Relaxed structures: PtW on amorphous ZrO2

The learned potential PET-MAD made the oxide and the electrode by melting and quenching. DFT then relaxed the atoms toward forces of 0.1 eV/Å.

A periodic stack of oxide and electrode (O84Pt40W39Zr42), relaxed in r2SCAN:
205
Lattice="10.5 0 0 0 10.5 0 0 0 26.3639" pbc="T T T"
Zr 1.99 2.244 0.177
Zr 1.986 8.03 0.229
O 0.329 9.013 0.31
Zr 9.697 0.151 0.386
Zr 7.473 2.756 0.558
O 3.345 3.954 0.552
Zr 9.803 5.515 0.603
O 1.074 6.334 1.013
O 3.741 6.454 0.981
O 3.295 1.066 1.243
O 5.839 9.426 1.156
O 6.361 6.879 1.333
O 0.911 3.706 1.532
O 6.012 1.523 1.625
O 5.983 4.154 1.623
O 8.647 4.156 1.637
O 3.104 9.002 1.618
O 0.699 1.103 1.651
Zr 2.476 5.101 1.949
O 8.614 9.339 1.86
O 8.534 1.426 1.984
O 9.134 6.621 2.167
Zr 4.702 7.814 2.284
Zr 7.026 10.361 2.605
Zr 2.254 0.149 2.776
Zr 7.369 5.597 2.759
Zr 10.118 2.53 2.957
O 0.853 9.066 3.224
Zr 5.441 2.915 3.276
O 3.642 4.077 3.307
Zr 9.531 8.183 3.404
O 3.01 6.807 3.453
O 5.584 6.518 3.68
O 3.869 1.534 3.845
O 5.622 9.118 3.76
O 10.132 4.18 4.014
O 1.329 1.698 4.084
O 6.949 4.057 4.099
O 6.373 1.151 4.201
O 3.168 9.573 4.343
O 8.068 6.826 4.356
O 8.148 9.449 4.416
O 0.247 6.92 4.727
O 9.395 1.508 4.764
Zr 4.125 5.649 4.912
Zr 1.904 8.045 5.001
Zr 4.575 0.152 5.215
Zr 2.763 2.935 5.157
O 2.189 4.917 5.233
Zr 6.65 7.872 5.228
O 4.762 3.62 5.404
Zr 7.816 0.711 5.729
Zr 0.138 5.057 5.72
O 0.874 9.652 5.729
Zr 0.466 1.042 6.123
O 5.853 6.065 6.072
O 3.585 7.273 6.051
O 6.245 9.82 6.181
O 2.968 1.153 6.334
O 0.967 3.032 6.306
Zr 6.775 4.202 6.505
O 6.841 2.203 6.593
O 8.862 4.433 6.665
O 9.226 0.333 7.161
W 4.803 6.833 7.915
Pt 1.193 9.344 7.878
Pt 2.106 6.345 8.032
Pt 10.086 7.202 8.04
Pt 7.394 7.47 7.963
W 5.62 9.592 8.107
W 3.474 0.573 8.187
Pt 4.105 4.304 8.349
Pt 5.653 2.05 8.401
Pt 1.408 3.666 8.366
W 8.832 9.503 8.561
W 9.369 4.706 8.665
Pt 6.637 5.061 9.095
W 3.281 8.534 9.1
Pt 8.064 2.83 9.804
Pt 1.638 0.598 10.089
W 6.442 0.28 10.191
W 0.745 5.814 10.174
W 8.595 6.664 10.246
W 4.219 6.091 10.334
W 0.219 8.886 10.284
W 5.936 7.991 10.433
Pt 9.512 0.732 10.455
Pt 4.006 1.702 10.477
W 0.223 3.017 10.596
Pt 2.714 4.029 10.795
W 5.896 3.227 11.101
Pt 8.208 9.059 11.228
W 4.149 9.73 11.217
Pt 2.335 7.675 11.413
W 9.178 4.692 11.741
Pt 6.521 5.635 11.804
W 7.679 1.363 12.225
Pt 10.247 7.377 12.447
W 2.409 2.158 12.672
Pt 4.803 7.34 12.798
Pt 1.307 10.219 12.843
W 10.26 1.87 12.97
Pt 1.118 4.51 12.962
W 4.173 4.41 13.094
W 6.236 9.809 13.148
W 4.973 1.728 13.18
Pt 7.507 3.638 13.406
W 7.664 7.571 13.488
Pt 9.191 9.881 13.483
Pt 2.213 6.952 13.914
Pt 3.708 9.531 13.929
Pt 9.322 5.492 14.343
W 6.175 5.671 14.43
Pt 7.986 1.443 14.907
Pt 10.414 3.113 15.144
W 10.445 8.031 15.067
W 2.648 3.262 15.207
Pt 5.352 3.243 15.285
Pt 0.123 0.294 15.491
Pt 5.509 0.479 15.568
W 2.655 0.605 15.575
W 5.366 7.917 15.582
W 7.625 9.273 15.566
W 3.732 5.613 15.656
W 1.104 5.607 15.957
W 8.011 3.958 16.093
Pt 2.242 8.114 16.357
W 8.559 6.93 16.49
Pt 6.233 5.551 17.05
Pt 9.015 1.857 17.426
Pt 1.078 2.147 17.436
Pt 4.248 9.611 17.441
Pt 3.786 2.033 17.575
Pt 9.45 9.389 17.601
Pt 6.392 2.518 17.703
Pt 9.955 4.572 17.665
W 1.566 10.132 17.783
W 6.971 0.021 17.874
W 2.341 4.376 17.978
Pt 4.042 6.937 18
W 0.186 7.183 17.986
W 6.617 8.021 17.961
W 4.697 4.329 18.553
O 2.066 0.07 19.624
O 10.391 6.724 19.824
O 7.268 0.578 19.912
Zr 8.395 2.353 19.899
O 2.659 7.412 19.88
O 1.778 4.368 20.039
O 6.737 7.208 20.037
Zr 1.782 2.055 20.11
O 8.523 4.432 20.053
O 5.003 4.84 20.405
O 10.301 2.526 20.554
Zr 6.851 9.186 20.627
O 4.886 9.969 20.574
Zr 10.383 4.771 20.903
Zr 3.094 9.092 20.896
Zr 6.997 5.381 20.958
Zr 3.197 5.799 20.968
Zr 5.464 1.385 21.16
O 3.521 2.139 21.168
O 6.85 2.908 21.338
O 8.628 8.884 21.507
O 1.149 9.315 21.594
Zr 10.321 7.862 21.663
O 1.218 6.303 22.049
O 8.961 6.076 22.091
O 4.024 7.38 22.112
O 6.738 10.427 22.367
O 0.298 3.985 22.668
O 3.005 4.542 22.652
O 1.543 1.545 22.837
O 3.261 9.755 22.84
O 6.572 5.227 22.898
O 5.119 1.889 23.065
O 9.62 0.692 23.282
Zr 3.234 2.622 23.356
Zr 8.283 9.687 23.471
O 10.275 8.62 23.616
Zr 1.287 10.137 23.616
O 8.462 3.483 23.652
Zr 6.452 3.268 23.758
Zr 1.487 5.314 23.859
O 7.511 7.798 23.936
Zr 10.199 2.461 24.005
Zr 4.031 8.176 24.038
Zr 8.235 5.827 24.092
O 4.66 4.001 24.567
O 1.617 3.41 24.793
O 2.573 6.764 24.812
O 10.178 5.343 24.909
O 5.335 9.496 25.01
O 2.552 9.248 25.089
O 3.462 1.547 25.157
O 5.356 6.911 25.206
O 0.755 0.898 25.355
O 6.353 1.849 25.439
O 7.036 4.456 25.54
O 8.152 9.865 25.573
O 9.195 2.204 25.944
O 8.396 6.69 26.014
Zr 6.887 8.14 26.005
Zr 4.921 0.602 26.201
Zr 5.032 5.103 26.185

A periodic stack of oxide and electrode (O84Pt40W39Zr42), relaxed in r2SCAN:
205
Lattice="10.5 0 0 0 10.5 0 0 0 26.594" pbc="T T T"
Zr 6.55 8.277 0.134
Zr 7.922 1.599 0.307
Zr 4.024 10.379 0.271
Zr 3.692 3.123 0.509
O 0.167 5.033 0.683
O 7.006 10.268 0.814
O 7.305 3.572 0.902
O 1.812 2.389 1.095
O 5.907 6.498 1.146
Zr 9.774 6.658 1.178
O 4.772 8.717 1.212
O 2.262 10.006 1.207
O 9.707 2.477 1.285
O 4.621 1.444 1.594
O 8.102 8.085 1.578
O 4.05 4.659 1.792
O 2.282 7.296 1.782
O 10.416 10.254 1.854
Zr 4.18 7.029 2.294
O 7.756 1.409 2.483
O 8.618 5.459 2.517
Zr 8.411 9.816 2.458
Zr 0.812 1.724 2.678
Zr 8.219 3.448 2.85
Zr 1.521 8.767 2.896
O 10.258 7.503 3.085
Zr 5.747 1.053 3.4
O 6.132 3.183 3.643
O 3.548 8.564 3.614
O 6.635 9.733 3.613
O 2.505 2.769 3.666
O 10.071 2.95 3.793
Zr 4.039 4.263 3.786
O 1.48 0.181 3.938
O 5.195 6.103 4.011
O 2.645 5.655 4.142
Zr 8.939 6.349 4.317
O 9.227 10.023 4.354
O 4.202 0.613 4.675
O 8.221 4.312 4.824
O 6.885 1.226 5.214
O 7.58 7.528 5.156
O 1.437 8.376 5.217
O 4.404 3.263 5.533
Zr 3.623 9.248 5.491
Zr 2.734 2.007 5.561
O 10.336 5.681 5.556
Zr 7.453 9.81 5.599
Zr 0.35 10.11 5.734
Zr 10.092 3.48 5.836
O 0.509 1.648 5.857
Zr 6.526 3.216 5.91
Zr 1.858 6.103 5.859
Zr 5.72 6.801 5.88
O 1.665 3.954 6.113
O 3.687 7.199 6.161
O 5.579 8.991 6.224
O 2.424 0.072 6.526
O 6.24 5.082 6.614
O 9.203 9.43 6.703
O 8.414 2.791 6.891
Pt 2.576 3.31 8.075
Pt 3.367 6.035 8.159
W 2.452 0.696 8.427
Pt 5.395 1.478 8.387
Pt 7.408 6.8 8.414
W 8.012 1.768 8.542
W 6.137 9.472 8.612
W 8.667 9.831 8.553
Pt 8.94 4.492 8.981
Pt 10.01 7.255 9.004
Pt 0.237 2.276 9.246
Pt 0.818 9.677 9.361
Pt 1.163 5.029 9.626
Pt 5.045 7.366 9.733
W 2.137 7.452 9.911
W 3.883 9.901 10.006
Pt 3.514 2.174 10.213
W 3.862 4.811 10.491
W 6.906 5.433 10.536
W 7.845 8.203 10.597
W 6.722 0.313 10.733
W 9.4 0.359 10.865
W 8.528 2.725 10.923
Pt 5.953 3.004 10.901
W 9.501 5.84 11.18
Pt 10.428 8.339 11.526
Pt 1.481 0.944 11.608
Pt 0.359 3.596 11.882
W 1.595 6.079 12.113
Pt 2.505 8.903 12.104
W 4.206 6.66 12.201
Pt 5.606 8.884 12.234
Pt 4.498 0.951 12.425
W 2.939 3.304 12.484
W 7.208 6.831 12.831
W 5.558 4.608 12.946
Pt 8.229 9.663 12.916
Pt 8.46 4.417 13.131
W 6.995 2 13.3
W 9.82 1.578 13.428
W 9.887 6.999 13.791
W 0.409 9.708 13.809
W 1.997 1.341 14.245
W 0.543 4.194 14.396
Pt 3.131 5.191 14.374
Pt 3.679 9.665 14.377
W 6.157 10.352 14.414
W 4.592 2.68 14.54
W 1.982 7.573 14.469
Pt 5.194 7.035 14.742
Pt 7.658 8.047 15.165
Pt 6.425 4.456 15.359
W 8.589 0.119 15.5
Pt 8.743 2.808 15.521
Pt 8.842 5.6 15.711
W 2.345 3.216 16.088
W 6.45 1.859 16.246
Pt 10.187 8.306 16.168
W 0.443 1.389 16.296
W 1.031 5.871 16.28
W 1.913 9.585 16.26
W 3.956 0.882 16.524
W 5.515 9.118 16.63
Pt 3.559 7.294 17.015
W 6.572 6.487 17.128
Pt 4.689 3.359 17.407
W 10.251 3.819 17.405
Pt 8.089 9.118 17.768
Pt 8.576 1.331 17.88
Pt 7.462 4.038 17.956
Pt 9.471 6.441 18.079
Pt 2.645 4.953 18.189
W 1.353 7.717 18.205
Pt 2.424 1.961 18.387
Pt 0.478 10.344 18.417
Pt 5.997 0.424 18.451
Pt 3.437 9.649 18.456
W 5.745 8.115 18.954
Pt 5.322 5.372 19.158
O 10.351 3.578 19.283
O 1.627 7.294 20.118
O 7.336 8.243 20.095
O 9.623 6.135 20.16
Zr 0.815 5.134 20.281
O 4.195 8.642 20.302
O 8.368 1.765 20.534
O 10.404 0.036 20.551
O 1.994 2.84 20.664
Zr 8.224 10.133 20.658
Zr 0.079 2.098 20.766
O 5.016 2.151 20.752
Zr 6.909 3.163 20.965
Zr 4.365 0.16 21.156
O 4.709 5.773 21.206
Zr 3.718 3.793 21.255
Zr 8.284 6.924 21.363
O 6.247 10.178 21.404
Zr 3.242 7.224 21.484
O 9.451 8.564 21.656
O 10.114 3.85 21.798
O 7.512 5.033 21.818
O 2.145 5.288 21.845
O 2.519 0.192 22.171
Zr 0.665 9.555 22.268
O 5.414 3.801 22.573
O 6.806 7.589 22.739
O 0.199 1.232 22.76
O 1.915 8.056 22.831
O 4.434 8.73 22.831
O 8.114 10.381 22.847
O 7.696 2.596 22.927
O 4.859 0.903 23.249
Zr 5.869 5.86 23.21
O 3.022 3.132 23.268
O 9.248 6.379 23.276
Zr 8.977 4.265 23.444
O 3.849 6.231 23.401
Zr 6.264 9.582 23.49
Zr 2.619 1.29 23.954
Zr 9.172 0.988 24.114
Zr 2.179 5.084 24.133
Zr 5.745 2.537 24.175
O 10.38 9.504 24.19
O 0.283 4.555 24.446
O 7.106 4.708 24.43
Zr 3.585 7.984 24.583
Zr 9.264 7.76 24.72
O 7.638 8.812 24.98
O 6.998 1.252 25.074
O 9.126 2.842 25.18
O 5.567 6.796 25.179
O 2.579 9.768 25.244
O 1.037 1.401 25.269
O 2.249 6.704 25.277
O 5.139 9.375 25.364
O 3.957 1.576 25.584
O 5.153 3.812 25.759
O 2.397 3.928 25.781
O 9.32 0.356 26.099
O 8.319 6.468 26.175
Zr 0.396 3.344 26.281
Zr 0.713 10.043 26.328
Zr 6.594 5.159 26.406
O 10.444 8.108 26.415

A periodic stack of oxide and electrode (O84Pt40W39Zr42), relaxed in r2SCAN:
205
Lattice="10.5 0 0 0 10.5 0 0 0 27.2112" pbc="T T T"
Zr 6.48 6.001 0.081
Zr 3.63 8.358 0.196
Zr 8.212 9.195 0.155
O 8.898 4.308 0.288
Zr 1.89 5.466 0.297
O 4.549 10.12 0.263
Zr 7.918 2.467 0.496
O 0.812 0.515 0.618
Zr 2.173 2.133 0.694
O 4.657 6.493 0.9
O 8.572 0.565 0.959
O 6.088 1.508 1.123
O 6.479 4.165 1.137
O 1.983 7.399 1.14
O 8.014 6.58 1.405
O 6.693 8.959 1.478
O 2.756 4.027 1.668
Zr 4.877 3.251 1.919
O 0.545 5.42 1.956
O 9.473 8.957 1.971
O 3.569 1.234 2.101
Zr 10.065 0.609 2.319
Zr 9.096 4.998 2.296
O 4.097 8.708 2.33
O 8.874 2.672 2.432
Zr 5.296 10.436 2.386
O 1.119 2.065 2.52
Zr 0.735 7.711 2.898
Zr 7.797 8.101 3.042
Zr 4.359 6.824 3.124
O 1.149 9.726 3.102
O 4.438 4.726 3.397
O 6.35 6.755 3.498
O 9.465 6.872 3.506
O 5.463 2.334 3.62
Zr 1.817 4.33 3.59
Zr 2.357 0.8 3.741
O 2.291 6.474 3.662
O 6.937 9.982 3.7
O 7.828 4.531 3.992
O 10.449 4.15 4.13
O 9.932 1.034 4.359
O 2.743 2.692 4.436
O 4.14 10.459 4.4
Zr 8.897 2.834 4.619
Zr 4.632 3.4 5.109
O 4.315 7.365 5.089
Zr 7.12 5.907 5.289
O 0.845 7.766 5.276
O 7.768 8.023 5.305
O 2.844 4.881 5.542
O 7.506 1.68 5.578
Zr 7.343 10.23 5.657
O 1.9 0.436 5.77
Zr 2.623 6.907 5.91
O 5.851 4.673 6.099
O 8.89 5.829 6.238
O 9.251 9.776 6.302
Zr 9.649 7.701 6.368
Zr 3.825 10.452 6.422
Zr 0.071 0.758 6.53
O 9.897 2.678 6.53
O 4.613 1.924 6.558
O 5.818 10.176 6.927
O 3.13 8.636 7.124
Pt 1.959 4.09 7.257
W 5.858 1.491 8.139
W 10.022 3.354 8.425
Pt 7.081 3.847 8.443
Pt 9.09 5.809 8.496
Pt 4.258 3.489 8.845
W 1.383 5.784 8.942
Pt 6.532 6.766 8.916
Pt 0.642 0.268 9.049
Pt 0.077 8.144 8.958
W 2.554 8.581 8.951
Pt 8.23 1.316 9.162
Pt 3.5 0.636 9.326
W 1.747 2.668 9.418
W 4.009 6.437 9.529
Pt 6.507 9.898 9.817
W 5.86 1.986 10.647
W 8.99 9.638 10.578
W 8.434 3.762 10.654
Pt 5.85 4.77 10.779
W 3.16 4.466 10.935
Pt 9.283 6.902 10.885
W 10.186 1.8 11.012
W 0.465 4.513 10.994
Pt 4.192 8.725 11.06
W 6.663 7.586 11.313
Pt 1.875 6.987 11.407
Pt 1.733 9.932 11.412
W 4.025 0.802 12.007
Pt 7.881 1.703 12.287
Pt 1.826 2.294 12.303
W 4.361 6.36 12.417
W 6.409 9.972 12.486
Pt 7.72 5.536 12.638
Pt 4.589 3.49 13.014
W 8.791 8.536 12.997
Pt 10.219 0.194 13.133
W 10.329 6.274 13.174
Pt 9.667 3.596 13.33
W 2.016 4.754 13.31
Pt 1.449 8.383 13.757
Pt 4.248 8.948 13.761
W 2.383 0.309 14.101
Pt 6.598 7.668 14.116
W 7.015 3.297 14.287
W 5.143 1.223 14.357
Pt 7.804 0.408 14.646
W 1.111 2.339 14.897
Pt 5.482 5.362 14.878
Pt 3.104 6.588 14.904
W 8.315 5.467 15.217
W 3.348 3.729 15.471
Pt 0.464 4.811 15.499
Pt 10.204 7.448 15.477
W 0.38 10.1 15.785
W 9.05 2.906 15.941
W 8.143 8.802 15.985
Pt 5.455 9.717 16.118
W 2.932 8.843 16.279
W 3.22 1.294 16.414
W 6.45 1.792 16.594
Pt 6.225 7.144 16.914
W 6.838 4.497 17.08
W 3.932 5.79 17.208
W 1.403 6.558 17.198
Pt 8.807 0.607 17.352
Pt 0.676 1.86 17.439
Pt 8.629 6.413 17.807
W 2.154 4.016 18.017
Pt 9.912 8.679 18.041
Pt 4.759 3.213 18.078
Pt 10.006 4.257 18.091
W 1.661 9.865 18.148
W 7.246 9.264 18.34
Pt 5.136 0.518 18.49
W 7.938 2.738 18.513
Pt 4.671 8.435 18.684
Pt 2.735 1.437 19.132
W 2.373 7.58 19.138
O 2.481 4.013 19.958
O 7.626 10.116 20.27
O 7.484 2.599 20.402
O 1.33 7.034 20.691
Zr 6.096 1.027 20.786
Zr 0.794 4.85 20.934
O 4.947 5.894 20.955
Zr 5.323 7.84 21.296
Zr 3.957 4.282 21.449
O 7.484 7.745 21.404
O 0.271 9.828 21.425
O 0.15 2.943 21.502
O 4.68 2.302 21.653
O 9.367 5.169 21.67
Zr 8.767 9.455 21.809
O 5.21 10.056 21.911
Zr 8.6 3.168 22.026
O 2.26 5.077 22.229
O 9.062 1.083 22.299
Zr 1.532 8.331 22.281
Zr 0.727 1.128 22.416
O 3.569 7.768 22.41
O 7.002 4.573 22.552
Zr 8.042 6.293 22.725
O 9.877 7.851 22.9
O 2.319 10.177 22.876
Zr 4.011 0.826 23.122
O 6.831 1.836 23.128
O 2.409 2.198 23.089
O 5.967 7.239 23.406
O 4.357 4.622 23.552
O 7.792 9.613 23.599
O 8.63 3.238 24.081
Zr 3.753 6.541 24.125
O 1.699 7.284 24.058
O 10.456 0.581 24.235
Zr 6.161 3.611 24.206
O 0.791 3.885 24.274
Zr 8.298 1.116 24.477
O 8.968 5.917 24.534
O 4.521 2.319 24.592
O 4.841 10.295 24.706
Zr 6.228 8.785 24.762
Zr 2.57 3.367 24.882
Zr 10.366 7.315 24.947
Zr 9.849 4.072 25.6
O 6.332 5.056 25.581
O 4.538 7.681 25.611
O 2.96 5.332 25.704
O 2.33 1.432 25.837
O 6.81 2.369 25.836
Zr 0.941 10.446 25.938
O 9.84 8.96 26.031
O 7.175 10.37 25.969
O 9.338 2.053 26.173
O 7.213 7.733 26.22
O 2.17 8.977 26.155
Zr 5.168 1.181 26.301
O 0.306 5.973 26.343
O 1.217 3.582 26.795
O 4.069 2.719 27.176

A periodic stack of oxide and electrode (O84Pt40W39Zr42), relaxed in r2SCAN:
205
Lattice="10.5 0 0 0 10.5 0 0 0 26.6911" pbc="T T T"
Zr 8.94 8.98 0.183
Zr 7.185 5.6 0.256
Zr 3.57 7.208 0.32
O 2.611 0.395 0.369
O 4.829 8.905 0.463
O 8.595 2.196 0.737
Zr 9.98 3.859 0.692
O 5.181 6.056 0.783
O 1.226 2.611 0.852
O 7.437 7.594 0.948
O 1.868 8.127 0.938
O 10.473 10.423 0.942
Zr 6.509 2.265 1.028
O 5.425 0.701 1.584
O 0.912 4.92 1.645
O 9.881 7.779 1.568
O 6.468 4.201 1.702
O 7.976 9.981 1.768
O 8.616 5.225 1.864
O 3.377 3.901 2.008
Zr 6.017 9.32 2.12
Zr 1.865 9.867 2.054
Zr 0.984 6.766 2.391
Zr 9.384 1.033 2.46
O 3.244 6.643 2.502
Zr 4.759 5.18 2.696
O 9.863 3.074 2.805
Zr 8.3 7.109 2.909
O 3.673 9.977 2.852
O 7.438 1.882 3.047
Zr 1.598 3.22 3.126
O 0.922 0.85 3.241
O 6.15 7.668 3.31
Zr 7.867 3.943 3.483
O 1.651 8.333 3.654
O 5.731 3.75 3.884
O 10.095 6.678 3.907
O 6.056 10.219 4.053
O 3.258 2.349 4.181
O 1.691 4.975 4.19
O 7.565 5.701 4.25
O 9.183 0.62 4.501
O 8.341 8.401 4.518
Zr 4.008 0.482 4.554
O 4.31 5.653 4.718
Zr 2.991 7.192 4.747
Zr 7.248 1.175 5.111
O 0.75 2.739 5.184
O 4.309 8.649 5.272
Zr 6.417 8.37 5.372
Zr 0.443 0.762 5.548
O 7.867 3.166 5.498
Zr 4.625 3.608 5.53
O 2.347 0.09 5.627
O 5.308 1.655 5.727
Zr 9.587 7.405 5.785
Zr 1.085 4.492 6.147
O 9.685 5.278 6.145
O 1.823 6.554 6.343
O 10.491 9.218 6.277
O 7.131 10.008 6.277
O 7.568 6.924 6.503
O 3.036 3.974 6.844
Zr 7.685 4.89 6.848
O 5.741 4.335 7.039
Pt 2.913 9.102 7.132
Pt 9.602 1.08 8.239
W 0.561 9.197 8.21
Pt 5.045 8.121 8.325
Pt 7.314 9.82 8.328
W 2.473 6.72 8.401
Pt 9.101 7.322 8.602
Pt 3.616 0.713 8.672
W 3.838 4.026 8.699
Pt 1.398 2.691 8.752
Pt 0.087 5.112 8.753
Pt 8.022 4.999 9.636
W 1.28 0.401 10.025
W 4.744 6.197 10.03
W 3.028 8.834 9.989
W 9.588 2.972 10.095
W 0.741 7.343 10.093
Pt 6.922 7.761 10.105
W 9.175 9.607 10.093
Pt 7.564 1.358 10.2
W 5.484 10.035 10.187
W 2.208 4.891 10.417
Pt 5.821 3.683 10.522
W 3.631 2.26 10.597
Pt 10.11 5.061 11.627
Pt 1.237 2.712 11.684
W 9.698 0.959 11.937
Pt 8.958 7.579 11.866
W 6.895 5.775 12.025
Pt 0.944 9.228 12.045
W 5.124 8.045 12.116
Pt 5.687 1.509 12.17
W 4.22 4.892 12.215
W 7.317 9.822 12.157
W 3.526 10.209 12.196
W 7.828 3.25 12.263
W 2.739 7.18 12.332
Pt 3.361 2.312 13.315
Pt 1.703 4.815 13.377
W 10.024 3.074 13.785
Pt 0.286 7.186 13.784
W 9.423 9.464 13.753
Pt 1.015 0.762 13.89
W 8.772 5.496 13.907
Pt 7.268 7.706 14.036
Pt 7.89 1.224 14.081
Pt 5.468 9.873 14.213
Pt 2.547 9.117 14.466
W 4.708 7.22 14.568
W 5.676 2.611 14.662
Pt 3.891 4.696 14.832
W 6.481 5.257 15.251
W 2.204 6.568 15.37
Pt 1.81 2.823 15.481
W 3.809 0.911 15.697
W 8.243 3.412 15.841
W 9.905 1.289 15.9
W 0.085 5.005 15.853
Pt 8.397 9.599 16.082
W 0.229 8.124 16.277
W 6.269 0.835 16.531
Pt 8.491 6.377 16.608
Pt 6.006 8.408 16.618
Pt 1.595 10.445 16.808
W 4.638 3.406 16.933
W 3.285 8.358 16.884
Pt 4.674 6.134 17.328
Pt 2.264 4.705 17.486
Pt 0.131 3.111 17.686
Pt 6.851 4.459 17.886
W 2.751 2.066 17.971
Pt 8.263 2.009 18.114
W 1.503 7.074 18.128
Pt 4.417 10.276 18.165
W 10.002 0.05 18.273
Pt 9.253 8.094 18.544
W 6.861 7.063 18.649
Pt 5.734 2.04 18.79
Pt 7.281 9.902 18.768
O 0.253 0.526 19.874
O 2.55 2.323 19.966
O 7.51 5.443 19.991
O 1.694 7.772 20.044
O 4.145 9.415 20.219
O 5.667 7.162 20.316
Zr 1.854 4.22 20.485
O 0.221 5.505 20.512
O 3.495 5.496 20.471
Zr 3.843 0.948 20.797
Zr 5.553 4.976 20.789
Zr 3.512 7.499 20.932
Zr 10.323 7.673 20.882
O 8.537 2.49 20.96
O 5.042 2.889 21.009
Zr 6.142 9.139 21.041
Zr 9.027 4.567 21.305
O 0.346 3.1 21.505
Zr 10.008 1.128 21.66
O 5.617 0.444 21.801
Zr 6.791 2.09 21.886
O 6.965 4.287 22.131
O 10.03 9.394 22.052
O 2.68 0.176 22.195
O 9.225 6.58 22.297
O 4.68 8.412 22.467
O 2.366 4.242 22.561
O 4.879 5.686 22.713
O 2.315 7.43 22.659
O 7.223 8.622 22.722
O 8.283 0.844 23.004
O 9.288 4.16 23.346
O 0.347 1.356 23.452
Zr 0.779 3.33 23.604
Zr 2.898 9.283 23.591
Zr 8.835 9.418 23.744
O 6.491 2.479 23.814
Zr 2.997 5.731 23.968
Zr 6.027 4.468 24.077
O 0.939 5.409 24.312
Zr 9.605 6.065 24.317
Zr 5.858 8.162 24.272
O 4.599 9.94 24.593
O 4.222 4.298 24.815
O 6.78 6.271 24.87
O 3.91 7.441 24.897
O 1.56 9.864 24.865
O 9.695 7.995 24.991
Zr 8.11 1.942 25.073
O 2.107 2.534 25.072
O 7.344 9.01 25.274
O 9.312 0.168 25.401
O 10.055 2.814 25.479
Zr 0.853 0.98 25.838
O 7.081 3.762 25.872
O 6.673 1.01 26.054
O 9.177 5.382 26.144
O 2.643 5.579 26.195
Zr 4.535 0.386 26.395
Zr 2.989 3.595 26.625
O 4.614 2.452 26.68
